Relaxed structures from a DFT study of Ti(C2H4)Br3 adsorbed on Al-terminated Al3Ti(110)

They can include metastable forms and reference structures, such as a clean host or a free molecule. Learned potentials proposed many of the starting structures, and made any amorphous part.

A slab (Al66Br3C2H4Ti19), relaxed in rev-vdW-DF2 with the first 48 atoms held:
94
Lattice="10.842 0 0 -2.7105 12.9145 0 0 0 25" pbc="T T F"
Al 1.355 2.152 6
Al 4.066 2.152 6
Al 6.776 2.152 6
Al 9.487 2.152 6
Al -1.355 6.457 6
Al 1.355 6.457 6
Al 4.066 6.457 6
Al 6.776 6.457 6
Al -1.355 10.762 6
Al 1.355 10.762 6
Al 4.066 10.762 6
Al 6.776 10.762 6
Al 0 0 7.355
Ti 2.711 0 7.355
Al 5.421 0 7.355
Ti 8.132 0 7.355
Ti 0 4.305 7.355
Al 2.71 4.305 7.355
Ti 5.421 4.305 7.355
Al 8.132 4.305 7.355
Al 0 8.61 7.355
Ti 2.711 8.61 7.355
Al 5.421 8.61 7.355
Ti 8.131 8.61 7.355
Al 1.355 2.152 8.71
Al 4.066 2.152 8.71
Al 6.776 2.152 8.71
Al 9.487 2.152 8.71
Al -1.355 6.457 8.71
Al 1.355 6.457 8.71
Al 4.066 6.457 8.71
Al 6.776 6.457 8.71
Al -1.355 10.762 8.71
Al 1.355 10.762 8.71
Al 4.066 10.762 8.71
Al 6.776 10.762 8.71
Ti 0 0 10.066
Al 2.711 0 10.066
Ti 5.421 0 10.066
Al 8.132 0 10.066
Al 0 4.305 10.066
Ti 2.71 4.305 10.066
Al 5.421 4.305 10.066
Ti 8.132 4.305 10.066
Ti 0 8.61 10.066
Al 2.711 8.61 10.066
Ti 5.421 8.61 10.066
Al 8.131 8.61 10.066
Al 4.072 2.147 11.413
Al 6.779 2.147 11.409
Al 1.358 2.157 11.409
Al 9.489 2.156 11.41
Al 1.355 6.465 11.387
Al 4.065 6.454 11.385
Al 6.777 6.461 11.355
Al -1.366 10.764 11.362
Al 1.345 10.751 11.384
Al 4.059 10.758 11.42
Al 6.774 10.767 11.38
Al -1.354 6.46 11.459
Ti 8.11 8.621 12.741
Ti 0.014 4.308 12.755
Ti 5.436 4.314 12.762
Ti 2.699 8.601 12.829
Ti -0.006 12.892 12.776
Ti 5.424 12.895 12.786
Al -0.033 8.588 12.879
Al 5.419 8.621 12.926
Al -0.002 0.027 12.96
Al 2.721 4.313 12.976
Al 8.157 4.304 12.99
Al 2.715 12.879 13.021
Al 6.804 6.463 13.972
Al -1.401 10.749 13.996
Al 6.791 10.764 14.016
Al 6.776 2.147 14.062
Al 1.365 2.153 14.066
Al 4.075 2.151 14.072
Al 9.493 2.157 14.069
Al 4.122 6.433 14.088
Al 1.358 6.455 14.098
Al 1.313 10.762 14.079
Al 9.451 6.477 14.247
Al 4.078 10.727 14.176
Ti 2.495 8.439 15.587
C -0.598 6.824 16.101
C 0.929 6.759 16.16
H -0.958 7.835 16.346
H 1.269 5.734 16.406
Br 0.757 10.13 16.5
Br 4.144 6.685 16.586
Br 4.225 10.194 16.614
H -1.056 6.115 16.812
H 1.33 7.356 17.022

A slab (Al66Br3C2H4Ti19), relaxed in rev-vdW-DF2 with the first 48 atoms held:
94
Lattice="10.842 0 0 -2.7105 12.9145 0 0 0 25" pbc="T T F"
Al 1.355 2.152 6
Al 4.066 2.152 6
Al 6.776 2.152 6
Al 9.487 2.152 6
Al -1.355 6.457 6
Al 1.355 6.457 6
Al 4.066 6.457 6
Al 6.776 6.457 6
Al -1.355 10.762 6
Al 1.355 10.762 6
Al 4.066 10.762 6
Al 6.776 10.762 6
Al 0 0 7.355
Ti 2.711 0 7.355
Al 5.421 0 7.355
Ti 8.132 0 7.355
Ti 0 4.305 7.355
Al 2.71 4.305 7.355
Ti 5.421 4.305 7.355
Al 8.132 4.305 7.355
Al 0 8.61 7.355
Ti 2.711 8.61 7.355
Al 5.421 8.61 7.355
Ti 8.131 8.61 7.355
Al 1.355 2.152 8.71
Al 4.066 2.152 8.71
Al 6.776 2.152 8.71
Al 9.487 2.152 8.71
Al -1.355 6.457 8.71
Al 1.355 6.457 8.71
Al 4.066 6.457 8.71
Al 6.776 6.457 8.71
Al -1.355 10.762 8.71
Al 1.355 10.762 8.71
Al 4.066 10.762 8.71
Al 6.776 10.762 8.71
Ti 0 0 10.066
Al 2.711 0 10.066
Ti 5.421 0 10.066
Al 8.132 0 10.066
Al 0 4.305 10.066
Ti 2.71 4.305 10.066
Al 5.421 4.305 10.066
Ti 8.132 4.305 10.066
Ti 0 8.61 10.066
Al 2.711 8.61 10.066
Ti 5.421 8.61 10.066
Al 8.131 8.61 10.066
Al 6.775 2.147 11.413
Al 1.354 2.159 11.412
Al 4.064 2.155 11.412
Al 9.487 2.153 11.413
Al 4.066 6.472 11.387
Al 6.777 6.462 11.36
Al 9.483 6.452 11.373
Al 1.35 10.744 11.385
Al -1.357 10.755 11.363
Al 4.063 10.762 11.425
Al 6.78 10.766 11.386
Al 1.362 6.464 11.453
Ti -0.007 4.333 12.788
Ti 5.423 4.322 12.763
Ti 2.71 8.609 12.794
Ti 8.133 8.61 12.757
Ti -0.003 12.905 12.765
Ti 5.428 12.895 12.788
Al -0.005 8.593 12.925
Al 5.424 8.629 12.924
Al 0.002 0.036 12.965
Al 8.127 4.266 12.95
Al 2.703 4.351 13.006
Al 2.717 12.886 13.023
Al 9.454 6.445 13.997
Al 6.805 6.455 13.991
Al -1.386 10.763 14.005
Al 6.799 10.771 14.028
Al 6.77 2.15 14.072
Al 1.359 2.165 14.07
Al 4.066 2.159 14.067
Al 9.486 2.154 14.075
Al 4.077 6.467 14.081
Al 1.353 10.755 14.073
Al 4.091 10.736 14.205
Al 1.32 6.48 14.275
Ti 2.536 8.416 15.749
Br 0.597 10.193 16.381
H 0.114 6.613 16.454
C 1.212 6.617 16.511
Br 4.593 6.817 16.475
H 1.595 5.585 16.573
Br 4.141 10.328 16.684
C 1.731 7.537 17.534
H 0.991 8.136 18.066
H 2.515 7.157 18.192

A slab (Al66Br3C2H4Ti19), relaxed in rev-vdW-DF2 with the first 48 atoms held:
94
Lattice="10.842 0 0 -2.7105 12.9145 0 0 0 25" pbc="T T F"
Al 1.355 2.152 6
Al 4.066 2.152 6
Al 6.776 2.152 6
Al 9.487 2.152 6
Al -1.355 6.457 6
Al 1.355 6.457 6
Al 4.066 6.457 6
Al 6.776 6.457 6
Al -1.355 10.762 6
Al 1.355 10.762 6
Al 4.066 10.762 6
Al 6.776 10.762 6
Al 0 0 7.355
Ti 2.711 0 7.355
Al 5.421 0 7.355
Ti 8.132 0 7.355
Ti 0 4.305 7.355
Al 2.71 4.305 7.355
Ti 5.421 4.305 7.355
Al 8.132 4.305 7.355
Al 0 8.61 7.355
Ti 2.711 8.61 7.355
Al 5.421 8.61 7.355
Ti 8.131 8.61 7.355
Al 1.355 2.152 8.71
Al 4.066 2.152 8.71
Al 6.776 2.152 8.71
Al 9.487 2.152 8.71
Al -1.355 6.457 8.71
Al 1.355 6.457 8.71
Al 4.066 6.457 8.71
Al 6.776 6.457 8.71
Al -1.355 10.762 8.71
Al 1.355 10.762 8.71
Al 4.066 10.762 8.71
Al 6.776 10.762 8.71
Ti 0 0 10.066
Al 2.711 0 10.066
Ti 5.421 0 10.066
Al 8.132 0 10.066
Al 0 4.305 10.066
Ti 2.71 4.305 10.066
Al 5.421 4.305 10.066
Ti 8.132 4.305 10.066
Ti 0 8.61 10.066
Al 2.711 8.61 10.066
Ti 5.421 8.61 10.066
Al 8.131 8.61 10.066
Al 6.775 2.147 11.412
Al 1.354 2.159 11.412
Al 4.064 2.155 11.412
Al 9.487 2.153 11.413
Al 4.066 6.472 11.387
Al 6.777 6.463 11.36
Al 9.483 6.452 11.373
Al 1.35 10.744 11.384
Al -1.357 10.755 11.363
Al 4.063 10.762 11.425
Al 6.78 10.767 11.387
Al 1.362 6.464 11.453
Ti -0.006 4.334 12.789
Ti 5.423 4.322 12.763
Ti 2.711 8.609 12.795
Ti 8.134 8.61 12.757
Ti -0.003 12.905 12.765
Ti 5.428 12.895 12.788
Al 8.127 4.267 12.95
Al -0.004 8.593 12.925
Al 5.425 8.63 12.924
Al 0.002 0.036 12.965
Al 2.703 4.352 13.006
Al 2.717 12.887 13.024
Al 9.455 6.445 13.998
Al 6.806 6.455 13.992
Al -1.385 10.764 14.005
Al 6.8 10.771 14.029
Al 1.359 2.166 14.07
Al 4.066 2.16 14.067
Al 6.77 2.15 14.072
Al 9.486 2.155 14.075
Al 4.077 6.467 14.081
Al 1.353 10.756 14.073
Al 4.092 10.736 14.203
Al 1.321 6.483 14.275
Ti 2.538 8.419 15.747
Br 0.597 10.191 16.382
H 0.119 6.617 16.456
C 1.218 6.62 16.514
Br 4.599 6.82 16.472
H 1.601 5.589 16.573
Br 4.146 10.332 16.681
C 1.738 7.539 17.536
H 1 8.142 18.067
H 2.525 7.161 18.191

A slab (Al66Br3C2H4Ti19), relaxed in rev-vdW-DF2 with the first 48 atoms held:
94
Lattice="10.842 0 0 -2.7105 12.9145 0 0 0 25" pbc="T T F"
Al 1.355 2.152 6
Al 4.066 2.152 6
Al 6.776 2.152 6
Al 9.487 2.152 6
Al -1.355 6.457 6
Al 1.355 6.457 6
Al 4.066 6.457 6
Al 6.776 6.457 6
Al -1.355 10.762 6
Al 1.355 10.762 6
Al 4.066 10.762 6
Al 6.776 10.762 6
Al 0 0 7.355
Ti 2.711 0 7.355
Al 5.421 0 7.355
Ti 8.132 0 7.355
Ti 0 4.305 7.355
Al 2.71 4.305 7.355
Ti 5.421 4.305 7.355
Al 8.132 4.305 7.355
Al 0 8.61 7.355
Ti 2.711 8.61 7.355
Al 5.421 8.61 7.355
Ti 8.131 8.61 7.355
Al 1.355 2.152 8.71
Al 4.066 2.152 8.71
Al 6.776 2.152 8.71
Al 9.487 2.152 8.71
Al -1.355 6.457 8.71
Al 1.355 6.457 8.71
Al 4.066 6.457 8.71
Al 6.776 6.457 8.71
Al -1.355 10.762 8.71
Al 1.355 10.762 8.71
Al 4.066 10.762 8.71
Al 6.776 10.762 8.71
Ti 0 0 10.066
Al 2.711 0 10.066
Ti 5.421 0 10.066
Al 8.132 0 10.066
Al 0 4.305 10.066
Ti 2.71 4.305 10.066
Al 5.421 4.305 10.066
Ti 8.132 4.305 10.066
Ti 0 8.61 10.066
Al 2.711 8.61 10.066
Ti 5.421 8.61 10.066
Al 8.131 8.61 10.066
Al 1.345 2.141 11.384
Al 4.06 2.149 11.42
Al 6.775 2.158 11.38
Al 9.477 2.154 11.363
Al -1.353 6.463 11.409
Al 1.361 6.452 11.413
Al 4.068 6.452 11.409
Al 6.778 6.461 11.41
Al -1.356 10.77 11.388
Al 1.355 10.759 11.385
Al 4.067 10.766 11.355
Al 6.778 10.765 11.459
Ti 8.11 0.012 12.741
Ti -0.007 4.283 12.776
Ti 5.424 4.285 12.785
Ti 2.725 8.62 12.762
Ti 8.146 8.612 12.755
Ti -0.01 12.906 12.829
Al 5.419 0.011 12.926
Al 8.099 12.893 12.878
Al 2.715 4.269 13.021
Al 8.129 4.332 12.96
Al 0.01 8.617 12.976
Al 5.446 8.609 12.989
Al 9.44 2.14 13.996
Al 6.79 2.154 14.015
Al 4.093 10.768 13.972
Al 1.313 2.152 14.079
Al -1.345 6.458 14.066
Al 1.365 6.456 14.072
Al 4.066 6.452 14.062
Al 6.782 6.462 14.069
Al 1.411 10.738 14.087
Al -1.352 10.761 14.098
Al 4.077 2.118 14.175
Al 6.74 10.783 14.247
Ti -0.212 12.745 15.586
C 7.533 11.132 16.103
C -1.782 11.063 16.162
H 7.172 12.143 16.347
H -1.445 10.036 16.399
Br 0.761 1.519 16.502
Br 4.228 1.585 16.613
Br 1.435 10.99 16.585
H 7.07 10.424 16.813
H -1.377 11.654 17.027

A slab (Al66Br3C2H4Ti19, net moment 0.3 μB), relaxed in rev-vdW-DF2 with the first 48 atoms held:
94
Lattice="10.842 0 0 -2.7105 12.9145 0 0 0 25" pbc="T T F"
Al 1.355 2.152 6
Al 4.066 2.152 6
Al 6.776 2.152 6
Al 9.487 2.152 6
Al -1.355 6.457 6
Al 1.355 6.457 6
Al 4.066 6.457 6
Al 6.776 6.457 6
Al -1.355 10.762 6
Al 1.355 10.762 6
Al 4.066 10.762 6
Al 6.776 10.762 6
Al 0 0 7.355
Ti 2.711 0 7.355
Al 5.421 0 7.355
Ti 8.132 0 7.355
Ti 0 4.305 7.355
Al 2.71 4.305 7.355
Ti 5.421 4.305 7.355
Al 8.132 4.305 7.355
Al 0 8.61 7.355
Ti 2.711 8.61 7.355
Al 5.421 8.61 7.355
Ti 8.131 8.61 7.355
Al 1.355 2.152 8.71
Al 4.066 2.152 8.71
Al 6.776 2.152 8.71
Al 9.487 2.152 8.71
Al -1.355 6.457 8.71
Al 1.355 6.457 8.71
Al 4.066 6.457 8.71
Al 6.776 6.457 8.71
Al -1.355 10.762 8.71
Al 1.355 10.762 8.71
Al 4.066 10.762 8.71
Al 6.776 10.762 8.71
Ti 0 0 10.066
Al 2.711 0 10.066
Ti 5.421 0 10.066
Al 8.132 0 10.066
Al 0 4.305 10.066
Ti 2.71 4.305 10.066
Al 5.421 4.305 10.066
Ti 8.132 4.305 10.066
Ti 0 8.61 10.066
Al 2.711 8.61 10.066
Ti 5.421 8.61 10.066
Al 8.131 8.61 10.066
Al 6.764 2.147 11.373
Al 1.357 2.166 11.39
Al 4.068 2.157 11.357
Al 9.475 2.165 11.428
Al -1.35 6.461 11.407
Al 1.357 6.46 11.412
Al 4.069 6.455 11.414
Al 6.784 6.454 11.412
Al -1.346 10.752 11.39
Al 4.057 10.759 11.36
Al 6.769 10.754 11.402
Al 1.348 10.768 11.465
Ti 2.692 0.031 12.716
Ti 8.136 8.611 12.749
Ti 5.4 12.911 12.749
Ti 0.005 4.311 12.771
Ti 5.428 4.303 12.775
Ti 2.727 8.606 12.764
Al 10.823 0.016 12.874
Al 2.684 12.875 12.945
Al 2.714 4.323 12.982
Al 8.142 4.31 13.002
Al 5.432 8.592 12.968
Al 0.009 8.653 12.955
Al 4.088 2.149 13.977
Al 6.767 2.147 13.998
Al 4.068 10.752 13.98
Al 1.349 2.183 14.086
Al -1.346 6.47 14.06
Al 1.364 6.471 14.067
Al 4.072 6.464 14.075
Al 6.785 6.479 14.071
Al 6.759 10.737 14.116
Al -1.394 10.783 14.101
Al 9.501 2.145 14.195
Al 1.405 10.705 14.235
Ti -2.473 12.755 15.579
C 0.607 11.101 16.077
C -0.919 11.079 16.17
H 0.991 12.115 16.277
H -1.283 10.065 16.421
Br 1.981 1.546 16.524
Br 9.343 1.637 16.634
Br 6.712 11.028 16.636
H 1.066 10.41 16.805
H -1.278 11.686 17.042
